Relaxed structures from a DFT study of a regular Al-O bond near the interface of amorphous Al2O3 on amorphous In3GaZn2O8

They can include metastable forms and reference structures, such as a clean host or a free molecule. Learned potentials proposed many of the starting structures, and made any amorphous part.

A reaction's end (Al52FGa10HIn30O158Zn20), relaxed in r2SCAN:
272
Lattice="11 0 0 0 11 0 0 0 26.1985" pbc="T T T"
O 0.392 10.125 0.195
In 8.307 3.495 0.311
O 7.535 9.434 0.255
In 2.523 3.732 0.589
O 5.577 7.089 0.609
Zn 3.585 0.362 0.776
Zn 6.932 0.198 0.855
O 9.266 5.178 0.977
Ga 5.726 5.198 1.056
In 3.503 7.432 1.1
In 9.401 9.149 1.116
O 5.952 3.159 1.159
O 1.361 7.766 1.19
O 3.842 5.191 1.409
In 0.114 6.064 1.434
Zn 0.025 2.491 1.588
O 9.161 2.256 1.714
O 3.277 9.695 1.724
O 3.28 2.062 1.9
Zn 1.339 9.751 1.956
O 1.026 4.014 2.277
O 9.4 7.501 2.415
O 5.83 0.103 2.456
O 0.836 0.833 2.55
O 8.807 10.572 2.553
Zn 8.445 5.722 2.658
In 5.295 2.12 2.812
O 6.523 5.598 2.758
O 3.97 7.257 3.163
Ga 2.317 1.577 3.441
Zn 4.065 5.173 3.4
Ga 10.294 0.154 3.48
Zn 8.825 2.762 3.522
In 4.287 9.505 3.542
O 0.546 6.546 3.616
O 0.182 9.477 3.591
O 7.121 1.992 3.95
O 9.403 4.534 4.01
Ga 10.143 7.746 4.115
O 3.58 0.45 4.249
O 4.658 3.531 4.226
In 7.238 10.72 4.163
In 0.603 4.466 4.315
Zn 2.309 7.144 4.252
O 6.123 8.949 4.255
In 6.361 6.889 4.538
O 9.976 1.525 4.612
O 1.729 2.607 4.843
O 2.615 5.315 4.821
O 8.485 7.147 5.012
O 2.923 8.772 5.138
Zn 1.134 9.498 5.318
In 6.285 2.912 5.641
O 8.803 10.179 5.564
O 6.798 5.018 5.691
O 10.8 8.125 5.875
Zn 4.294 0.554 6.043
O 6.368 0.557 6.028
In 8.907 5.041 6.049
In 3.119 3.873 6.14
O 5.101 6.942 6.247
O 0.052 4.867 6.314
Zn 1.115 1.574 6.419
In 9.026 1.061 6.469
O 4.502 2.404 6.655
O 8.089 3.002 6.789
In 8.822 8.439 6.824
O 1.256 10.666 6.794
In 3.856 8.324 7.042
Zn 0.35 6.601 7.058
Zn 5.786 5.496 7.31
O 10.572 1.866 7.465
O 2.047 2.829 7.641
O 9.305 6.472 7.646
O 4.285 10.346 7.592
O 1.777 7.825 7.761
O 7.101 8.801 7.952
In 6.376 10.825 8.049
O 4.107 4.73 8.093
Ga 0.886 9.514 8.143
O 8.282 0.623 8.451
In 3.863 2.596 8.727
O 10.116 9.226 8.686
In 7.705 2.815 8.889
O 6.76 4.874 8.938
O 5.847 1.783 8.997
In 0.279 2.97 8.993
Zn 8.602 5.62 9.233
O 4.324 8.072 9.168
O 9.414 3.882 9.677
Zn 2.308 7.605 9.696
In 6.474 8.145 9.822
O 1.764 9.664 9.78
In 3.908 10.14 9.848
O 3.191 1.078 9.97
In 4.776 5.224 10.044
O 1.846 3.694 10.175
O 0.435 6.932 10.221
Ga 10.062 8.118 10.205
In 9.173 0.143 10.261
O 10.806 1.348 10.346
O 6.032 10.175 10.256
O 8.426 7.243 10.37
Zn 1.44 0.44 10.618
O 7.879 1.768 10.938
O 4.475 3.321 10.851
Zn 5.851 1.786 10.977
O 3.119 6.353 10.977
O 5.916 6.555 11.158
In 1.241 5.353 11.312
O 9.858 9.501 11.493
Ga 2.803 2.839 11.608
In 9.187 3.032 11.935
O 3.676 9.509 11.967
Zn 7.784 6.5 12.133
O 10.972 3.892 12.236
O 2.001 1.31 12.294
In 4.385 7.475 12.336
O 7.816 4.595 12.502
Zn 5.557 10.314 12.614
O 5.211 1.167 12.662
O 2.445 4.229 12.848
O 6.162 8.531 12.803
F 0.295 6.147 13.163
O 9.881 1.353 13.253
Ga 9.979 8.895 13.284
O 8.679 7.575 13.483
Ga 0.698 1.363 13.573
In 2.489 9.553 13.68
Al 0.606 4.351 13.836
O 0.682 8.453 13.825
Al 7.093 4.223 14.047
O 5.359 3.815 14.058
O 3.297 7.553 14.053
Ga 5.76 1.946 14.203
O 7.556 2.521 14.402
Zn 3.572 4.531 14.383
O 0.969 2.81 14.631
In 7.197 8.641 14.605
O 6.453 10.636 14.638
O 1.305 10.986 14.618
O 9.851 4.558 14.722
O 9.396 9.881 14.786
Al 0.919 7.03 14.936
O 1.494 5.331 15.001
In 8.948 1.029 15.14
H 9.821 3.695 15.177
O 7.279 5.584 15.213
Al 9.046 5.855 15.728
O 10.251 7.181 15.747
O 3.187 9.542 15.718
O 5.163 1.577 15.947
O 4.05 5.842 15.911
Al 3.662 7.733 15.909
O 5.684 7.711 15.916
Al 6.107 0.095 16.301
O 2.968 3.545 16.29
Al 9.835 8.887 16.257
Al 1.823 10.557 16.315
O 10.214 2.173 16.449
Al 1.18 2.682 16.38
Al 5.78 5.878 16.353
O 1.959 7.199 16.399
Al 2.321 5.31 16.599
O 8.128 8.5 16.628
O 7.776 0.424 16.818
O 1.889 1.192 16.98
Al 4.485 2.906 16.969
O 0.288 9.71 16.961
O 5.74 4.184 17.151
O 0.553 4.144 17.256
O 8.864 5.02 17.28
O 5.519 9.859 17.392
Al 6.576 8.286 17.485
Al 9.767 3.49 17.558
O 6.677 6.397 17.915
O 3.954 7.794 17.902
O 7.994 2.84 17.955
Al 7.273 4.447 18.055
O 2.587 10.281 18.225
Al 7.893 1.183 18.407
O 2.514 5.335 18.383
Al 4.111 9.453 18.372
O 4.178 2.044 18.466
Al 0.822 9.609 18.705
Al 2.492 1.157 18.775
Al 2.724 6.987 18.89
O 1.417 2.557 19.078
Al 1.133 4.363 19.076
O 6.444 0.561 19.218
O 1.339 7.999 19.208
O 6.833 8.538 19.249
O 10.082 3.431 19.343
O 10.157 9.06 19.322
O 9.328 0.841 19.4
O 0 5.705 19.481
O 0.769 0.179 19.656
Al 10.865 1.843 19.702
Al 7.225 6.798 19.671
O 7.502 4.771 19.832
Al 10.679 7.409 19.941
Al 5.049 1.53 19.962
Al 9.421 5.023 20.087
O 8.923 6.802 20.087
O 4.538 9.383 20.163
Al 6.385 9.975 20.331
Al 9.491 10.317 20.312
O 3.369 0.859 20.424
O 3.44 6.788 20.51
O 5.928 6.396 20.846
O 5.905 2.843 20.93
O 1.826 4.357 20.926
O 7.976 10.192 21.117
Al 6.104 4.652 21.286
Al 4.821 7.769 21.267
O 5.563 0.363 21.449
O 0.378 1.88 21.431
Al 3.789 10.469 21.532
Al 0.93 0.168 21.552
Al 2.96 5.522 21.626
O 2.075 9.824 21.606
O 0.175 7.39 21.655
O 9.775 4.668 21.786
O 10.398 10.365 21.809
O 6.176 8.757 21.964
Al 1.397 3.103 22.097
O 4.365 4.566 22.178
Al 6.429 1.715 22.263
Al 1.714 8.15 22.418
Al 0.195 5.753 22.596
O 3.655 8.281 22.578
O 8.124 2.129 22.708
Al 7.573 9.479 22.68
O 7.156 4.771 22.802
O 1.972 6.335 22.832
Al 8.708 3.856 22.927
O 2.79 2.379 22.969
O 0.736 4.077 23.347
O 3.96 10.885 23.358
O 1.01 0.386 23.51
Al 4.133 3.404 23.505
O 8.994 8.827 23.513
Al 10.457 9.952 23.503
O 5.577 2.373 23.683
O 7.042 10.943 23.67
Al 2.647 0.875 23.919
O 0.753 8.77 23.896
O 10.182 5.947 24.037
O 5.017 6.378 24.066
Al 8.34 1.183 24.247
Al 6.558 5.689 24.23
Al 4.131 7.834 24.204
Al 5.386 10.715 24.398
Al 9.307 7.346 24.512
O 9.795 0.271 24.604
O 9.286 3.512 24.567
O 7.588 7.025 24.848
O 5.378 9.01 24.825
Al 10.971 4.13 24.918
O 3.997 3.385 25.28
Al 0.492 0.712 25.372
O 2.822 8.025 25.357
O 2.32 0.795 25.605
Al 5.665 2.569 25.602
O 6.568 4.527 25.565
O 7.436 1.736 25.663
Al 1.03 8.431 25.662
O 5.169 0.728 25.841
O 0.359 2.466 25.824
Al 6.557 8.134 25.826
O 10.254 7.842 25.901
O 1.058 5.049 25.992

A reaction's end (Al52FGa10HIn30O158Zn20), relaxed in r2SCAN:
272
Lattice="11 0 0 0 11 0 0 0 26.1985" pbc="T T T"
O 7.541 9.481 0.241
O 0.328 10.075 0.211
In 8.229 3.524 0.412
In 2.556 3.756 0.648
O 5.54 7.171 0.621
Zn 6.938 0.243 0.81
Zn 3.583 0.353 0.77
O 9.226 5.183 1.017
Ga 5.73 5.282 1.054
In 3.463 7.459 1.102
In 9.393 9.109 1.086
O 5.973 3.191 1.152
O 1.31 7.739 1.156
O 3.854 5.226 1.42
In 0.089 6.034 1.425
Zn 0.047 2.426 1.632
O 9.179 2.244 1.716
O 3.266 9.683 1.725
O 3.281 2.048 1.905
Zn 1.333 9.718 1.968
O 1.039 3.985 2.275
O 5.854 0.104 2.425
O 9.448 7.493 2.413
O 0.866 0.8 2.575
O 8.855 10.524 2.575
Zn 8.464 5.728 2.729
In 5.326 2.113 2.796
O 6.532 5.642 2.756
O 3.942 7.269 3.161
Zn 4.132 5.193 3.43
Ga 10.328 0.096 3.514
Ga 2.337 1.569 3.481
Zn 8.869 2.729 3.543
In 4.297 9.483 3.545
O 0.575 6.521 3.618
O 0.24 9.442 3.64
O 7.161 1.968 3.939
O 9.446 4.504 4.026
Ga 10.19 7.737 4.131
O 3.587 0.42 4.246
O 4.723 3.528 4.19
O 6.147 8.934 4.231
In 7.269 10.706 4.158
In 0.656 4.45 4.322
Zn 2.321 7.141 4.287
O 10.045 1.503 4.615
In 6.423 6.892 4.577
O 2.666 5.305 4.836
O 1.768 2.591 4.91
O 8.539 7.129 5.016
O 2.945 8.772 5.171
Zn 1.165 9.493 5.4
In 6.308 2.887 5.628
O 8.834 10.159 5.584
O 6.857 4.997 5.696
O 10.833 8.095 5.912
Zn 4.299 0.544 6.033
O 6.328 0.513 5.979
In 8.968 4.979 6.075
O 5.134 6.91 6.249
In 3.103 3.937 6.252
O 0.134 4.854 6.316
In 9.178 1.034 6.482
Zn 1.168 1.614 6.554
O 4.493 2.416 6.616
O 8.128 2.938 6.758
In 8.88 8.398 6.872
O 1.106 10.678 6.873
Zn 0.398 6.575 7.1
In 3.913 8.305 7.058
Zn 5.845 5.47 7.32
O 10.594 2.031 7.54
O 4.279 10.335 7.59
O 9.355 6.396 7.662
O 2.106 2.858 7.788
O 1.842 7.817 7.758
O 7.133 8.735 7.96
In 6.425 10.759 7.978
O 4.162 4.737 8.118
Ga 0.923 9.456 8.225
O 8.373 0.513 8.38
In 4.005 2.55 8.708
O 10.183 9.111 8.839
O 5.954 1.71 8.901
In 7.812 2.715 8.866
O 6.826 4.783 8.916
In 0.347 3.016 9.15
O 4.378 8.042 9.197
Zn 8.619 5.569 9.264
Zn 2.458 7.423 9.662
O 9.406 3.815 9.81
O 1.812 9.683 9.826
In 3.92 10.115 9.845
In 6.578 8.178 9.914
O 3.245 1.099 10.013
In 4.925 5.168 10.09
In 9.324 10.919 10.13
O 0.718 6.784 10.224
O 6.033 10.22 10.163
O 8.48 7.212 10.341
O 10.806 1.318 10.431
Ga 10.245 7.864 10.409
O 1.73 3.73 10.501
Zn 1.48 0.437 10.67
O 4.622 3.231 10.732
Zn 5.945 1.54 10.894
O 7.944 1.514 10.878
O 3.297 6.291 11.065
O 6.071 6.508 11.183
O 9.912 9.382 11.541
Ga 2.991 2.748 11.579
In 1.49 5.407 11.83
In 9.156 2.781 11.923
O 3.697 9.52 11.992
F 10.209 6.516 12.118
Zn 7.974 6.389 12.155
O 2.096 1.283 12.328
In 4.527 7.487 12.302
H 10.185 4.95 12.393
O 10.68 4.104 12.554
O 7.993 4.493 12.64
O 5.261 1.245 12.675
O 6.233 8.651 12.663
Zn 5.45 10.374 12.762
O 2.862 4.085 12.857
O 10.043 1.404 13.334
Ga 9.887 8.824 13.317
Ga 0.862 1.375 13.636
In 2.444 9.419 13.641
O 8.559 7.555 13.651
O 0.62 8.334 13.77
O 3.417 7.506 14.002
O 0.983 5.612 14.096
Ga 5.879 1.983 14.218
O 5.648 3.837 14.239
Al 0.016 4.205 14.35
Al 7.458 4.173 14.29
O 7.701 2.372 14.437
Zn 3.829 4.465 14.373
In 7.059 8.597 14.602
O 1.316 10.895 14.589
O 6.3 10.539 14.686
O 0.973 2.818 14.754
O 9.404 9.902 14.813
Al 0.753 7.064 14.988
In 9.146 1.044 15.237
O 9.478 4.449 15.188
O 7.252 5.624 15.393
O 3.086 9.374 15.716
O 4.038 5.758 15.898
O 10.206 7.236 15.879
Al 3.642 7.629 15.855
O 5.612 7.678 15.945
O 5.239 1.589 15.966
Al 8.922 5.999 15.985
Al 6.125 0.085 16.335
O 3 3.522 16.304
O 1.929 6.909 16.255
Al 9.757 8.948 16.305
Al 1.833 10.493 16.279
Al 5.746 5.849 16.414
Al 1.246 2.624 16.551
O 8.074 8.448 16.64
O 10.393 2.053 16.704
Al 2.364 5.196 16.686
O 7.822 0.388 16.807
O 2.076 1.115 16.876
O 0.635 4.338 16.948
O 0.28 9.711 16.939
Al 4.523 2.878 16.983
Al 9.764 3.631 17.302
O 5.702 4.192 17.264
O 5.487 9.842 17.405
Al 6.53 8.275 17.503
O 8.871 5.211 17.586
O 8.03 2.908 17.781
O 3.856 7.742 17.875
O 6.592 6.425 17.978
Al 7.249 4.468 18.123
O 2.581 10.242 18.223
Al 7.902 1.261 18.341
O 2.517 5.306 18.444
Al 4.077 9.395 18.355
O 4.179 2.037 18.473
Al 2.523 1.127 18.716
O 1.416 2.601 18.736
Al 0.816 9.632 18.677
Al 2.681 6.969 18.943
O 10.198 3.529 19.131
Al 1.081 4.393 19.096
O 6.449 0.643 19.16
O 1.306 8.016 19.169
O 6.803 8.572 19.258
O 10.132 9.126 19.285
O 9.306 0.916 19.365
O 0.025 5.785 19.447
O 0.781 0.244 19.528
Al 10.862 1.882 19.49
Al 7.186 6.839 19.703
O 7.471 4.759 19.877
Al 9.409 5.064 19.918
Al 10.635 7.468 19.913
Al 5.048 1.577 19.981
O 8.897 6.837 20.035
O 4.504 9.389 20.145
Al 6.349 10.029 20.291
Al 9.442 10.387 20.265
O 3.308 0.911 20.418
O 3.4 6.805 20.547
O 1.812 4.328 20.893
O 5.902 6.424 20.876
O 5.884 2.864 20.976
O 7.937 10.253 21.076
O 0.42 1.94 21.235
Al 6.108 4.667 21.32
Al 4.793 7.796 21.3
Al 0.931 0.227 21.443
O 5.534 0.398 21.383
O 2.039 9.845 21.537
Al 3.758 10.506 21.487
O 9.807 4.658 21.61
Al 2.911 5.521 21.64
O 0.109 7.463 21.63
O 10.385 10.447 21.729
O 6.133 8.817 21.974
Al 1.335 3.119 22.087
O 4.33 4.603 22.206
Al 6.479 1.704 22.31
Al 1.662 8.18 22.389
Al 0.067 5.781 22.513
O 3.586 8.295 22.585
O 8.142 2.309 22.689
Al 7.519 9.602 22.662
O 7.15 4.874 22.83
O 1.846 6.322 22.796
O 2.73 2.441 23.005
Al 8.792 4.119 22.966
O 0.594 4.064 23.331
O 3.944 10.932 23.296
O 0.982 0.453 23.417
Al 10.419 10.028 23.424
Al 4.111 3.425 23.515
O 8.945 8.925 23.47
O 6.985 0.104 23.567
O 5.554 2.408 23.69
O 9.769 5.904 23.755
Al 2.615 0.884 23.875
O 0.711 8.835 23.861
O 4.957 6.441 24.084
Al 6.509 5.772 24.238
Al 4.096 7.912 24.214
Al 8.523 1.534 24.266
Al 9.202 7.399 24.415
Al 5.372 10.809 24.354
O 9.803 0.34 24.57
O 9.308 3.373 24.601
O 7.507 7.13 24.839
O 5.337 9.105 24.822
Al 0.039 3.857 24.97
O 3.976 3.401 25.298
O 2.77 8.045 25.347
Al 0.498 0.615 25.369
O 2.315 0.626 25.551
Al 5.653 2.592 25.595
O 6.559 4.617 25.581
Al 0.978 8.418 25.625
O 7.431 1.792 25.656
O 5.154 0.772 25.832
O 10.223 7.776 25.796
Al 6.506 8.223 25.83
O 0.424 2.339 25.865
O 0.991 4.961 25.969

A reaction's end (Al52FGa10HIn30O158Zn20), relaxed in r2SCAN:
272
Lattice="11 0 0 0 11 0 0 0 26.1985" pbc="T T T"
O 7.528 9.448 0.247
O 0.38 10.136 0.183
In 8.318 3.505 0.289
In 2.533 3.754 0.583
O 5.58 7.11 0.609
Zn 6.892 0.202 0.824
Zn 3.565 0.376 0.755
Ga 5.738 5.219 1.044
O 9.261 5.188 0.976
O 5.955 3.173 1.145
In 3.498 7.446 1.08
In 9.394 9.15 1.107
O 1.351 7.774 1.169
O 3.853 5.205 1.406
In 0.113 6.068 1.41
Zn 0.038 2.488 1.56
O 9.173 2.266 1.699
O 3.282 9.704 1.712
O 3.292 2.064 1.901
Zn 1.342 9.753 1.937
O 1.036 4.018 2.256
O 9.415 7.509 2.422
O 5.841 0.112 2.458
O 0.85 0.842 2.541
O 8.838 10.559 2.575
Zn 8.461 5.718 2.665
In 5.32 2.133 2.803
O 6.531 5.61 2.758
O 3.958 7.276 3.145
Ga 2.333 1.57 3.446
Zn 4.103 5.186 3.396
Ga 10.328 0.149 3.482
Zn 8.853 2.753 3.515
In 4.301 9.491 3.533
O 0.564 6.544 3.613
O 0.223 9.478 3.605
O 7.149 1.985 3.949
O 9.431 4.527 4.007
Ga 10.172 7.753 4.121
O 4.692 3.538 4.226
O 6.15 8.94 4.224
In 7.267 10.714 4.165
O 3.557 0.41 4.26
In 0.636 4.461 4.301
Zn 2.321 7.144 4.252
In 6.41 6.892 4.547
O 10.008 1.52 4.619
O 2.646 5.313 4.814
O 1.759 2.601 4.86
O 8.525 7.145 5.035
O 2.958 8.742 5.183
Zn 1.181 9.5 5.325
In 6.325 2.889 5.646
O 8.823 10.168 5.601
O 6.844 4.997 5.687
O 10.839 8.123 5.891
Zn 4.317 0.52 6.034
O 6.369 0.524 6.016
In 3.165 3.881 6.141
In 8.949 5.028 6.051
O 0.092 4.85 6.306
O 5.168 6.95 6.262
In 9.114 1.047 6.488
Zn 1.171 1.586 6.467
O 4.528 2.38 6.631
O 8.144 2.976 6.789
O 1.238 10.661 6.812
In 8.862 8.424 6.862
Zn 0.387 6.584 7.044
In 3.882 8.283 7.083
Zn 5.857 5.495 7.312
O 10.63 1.87 7.536
O 4.3 10.33 7.605
O 2.111 2.853 7.679
O 9.359 6.449 7.662
O 1.779 7.786 7.835
O 7.149 8.784 8.009
In 6.417 10.804 8.042
O 4.178 4.726 8.071
Ga 0.899 9.492 8.158
O 8.344 0.584 8.447
In 3.965 2.577 8.704
O 10.157 9.173 8.767
In 7.786 2.81 8.889
O 6.837 4.867 8.937
O 5.937 1.752 8.956
In 0.365 3.014 9.029
O 4.348 8.05 9.197
Zn 8.654 5.641 9.271
O 9.483 3.9 9.736
Zn 2.294 7.554 9.772
O 1.759 9.702 9.786
In 3.886 10.135 9.819
In 6.526 8.167 9.898
O 3.216 1.118 10.014
In 4.845 5.237 10.035
In 9.258 0.128 10.242
O 1.817 3.693 10.322
Ga 10.159 8.1 10.333
O 6.004 10.194 10.257
O 8.505 7.243 10.431
O 10.821 1.431 10.454
O 0.529 6.925 10.564
Zn 1.448 0.45 10.683
O 4.601 3.299 10.731
O 7.967 1.766 10.927
Zn 5.969 1.793 10.962
O 3.197 6.316 10.99
O 6.002 6.543 11.19
O 9.946 9.555 11.545
Ga 2.977 2.736 11.568
In 1.421 5.281 11.648
In 9.335 3.021 11.885
O 3.58 9.474 11.925
Zn 7.881 6.452 12.19
O 2.063 1.297 12.339
In 4.424 7.459 12.319
Zn 5.409 10.368 12.482
O 5.258 1.22 12.638
O 10.906 4.156 12.58
O 7.898 4.553 12.568
O 2.783 4.123 12.785
O 6.073 8.652 12.78
O 9.979 1.46 13.347
Ga 9.938 8.95 13.342
O 8.527 7.78 13.438
Ga 0.816 1.392 13.648
In 2.378 9.367 13.639
O 0.567 8.164 13.774
O 3.323 7.49 14.006
O 5.404 3.674 14.106
Al 7.06 4.189 14.056
F 9.964 5.869 14.212
Ga 5.889 1.791 14.267
Al 0.083 4.242 14.328
Zn 3.61 4.368 14.43
O 7.67 2.525 14.507
O 1.228 10.845 14.55
In 7.074 8.749 14.596
O 6.425 10.772 14.688
O 0.926 2.765 14.828
O 1.301 5.389 14.847
O 9.444 9.93 14.858
H 8.841 3.407 15.088
Al 0.68 7.029 15.162
In 9.169 1.036 15.289
O 7.266 5.542 15.25
O 9.574 3.983 15.443
O 3.125 9.439 15.668
Al 9.001 5.862 15.83
O 4.008 5.794 15.86
Al 3.631 7.667 15.858
O 5.627 7.691 15.879
O 5.231 1.603 16.032
O 10.148 7.273 16.101
O 2.963 3.54 16.296
Al 1.825 10.496 16.254
Al 6.161 0.133 16.401
Al 5.733 5.867 16.353
O 1.924 7.126 16.416
Al 9.721 8.981 16.401
Al 2.231 5.256 16.544
Al 1.222 2.592 16.616
O 7.985 8.635 16.605
O 7.855 0.423 16.858
O 2.117 1.102 16.86
O 10.41 1.923 16.875
Al 4.489 2.921 16.986
O 0.281 9.744 16.951
O 0.564 4.264 17.135
O 5.713 4.212 17.193
Al 9.768 3.562 17.39
O 5.476 9.863 17.386
O 8.854 5.176 17.489
Al 6.487 8.281 17.476
O 8.012 2.891 17.84
O 6.614 6.435 17.912
O 3.944 7.767 17.868
Al 7.26 4.479 18.071
O 2.584 10.231 18.231
O 2.5 5.316 18.341
Al 7.914 1.257 18.406
Al 4.092 9.415 18.366
O 4.174 2.071 18.482
Al 2.537 1.108 18.708
Al 0.824 9.616 18.674
O 1.416 2.55 18.759
Al 2.686 6.969 18.835
Al 1.095 4.382 19.027
O 6.442 0.609 19.178
O 10.15 3.491 19.224
O 1.314 8.005 19.183
O 6.794 8.56 19.238
O 10.124 9.099 19.264
O 9.292 0.893 19.441
Al 10.86 1.849 19.498
O 0.028 5.745 19.506
O 0.77 0.204 19.556
Al 7.199 6.826 19.655
O 7.466 4.767 19.842
Al 10.649 7.443 19.91
Al 5.04 1.556 19.958
Al 9.413 5.044 19.982
O 8.903 6.822 20.031
O 4.52 9.391 20.152
Al 6.364 9.998 20.306
Al 9.459 10.344 20.284
O 3.339 0.874 20.403
O 3.428 6.793 20.457
O 1.866 4.287 20.822
O 5.919 6.42 20.845
O 5.889 2.859 20.93
O 7.953 10.192 21.097
Al 4.794 7.777 21.247
O 0.428 1.917 21.252
Al 6.1 4.672 21.272
O 5.549 0.383 21.415
Al 0.927 0.206 21.453
Al 2.937 5.506 21.543
Al 3.765 10.48 21.501
O 0.106 7.458 21.636
O 2.051 9.84 21.56
O 9.739 4.691 21.71
O 10.397 10.406 21.753
Al 1.391 3.105 22.039
O 6.136 8.779 21.968
O 4.349 4.593 22.16
Al 6.419 1.728 22.252
Al 1.68 8.159 22.371
Al 0.128 5.777 22.523
O 3.614 8.27 22.558
O 8.114 2.148 22.688
O 1.911 6.319 22.718
Al 7.549 9.492 22.662
O 7.143 4.787 22.795
Al 8.704 3.882 22.889
O 2.779 2.408 22.951
O 0.69 4.076 23.271
O 3.943 10.897 23.323
O 0.987 0.438 23.447
Al 10.457 9.983 23.444
Al 4.122 3.43 23.487
O 8.987 8.859 23.481
O 7.022 10.968 23.645
O 5.562 2.388 23.671
Al 2.626 0.892 23.875
O 0.749 8.802 23.869
O 10.149 5.967 23.984
O 5.006 6.394 24.077
Al 8.334 1.204 24.223
Al 6.553 5.709 24.217
Al 4.116 7.85 24.183
Al 5.365 10.734 24.372
O 9.283 3.526 24.537
Al 9.297 7.374 24.474
O 9.788 0.283 24.57
O 7.578 7.056 24.823
O 5.357 9.032 24.816
Al 10.979 4.117 24.87
Al 0.479 0.716 25.337
O 3.993 3.404 25.268
O 2.805 8.026 25.336
O 2.308 0.779 25.564
O 7.431 1.751 25.644
Al 5.662 2.587 25.586
O 6.574 4.551 25.558
Al 1.015 8.447 25.636
O 5.159 0.741 25.825
O 0.353 2.467 25.793
Al 6.545 8.153 25.808
O 10.243 7.85 25.876
O 1.051 5.044 25.957
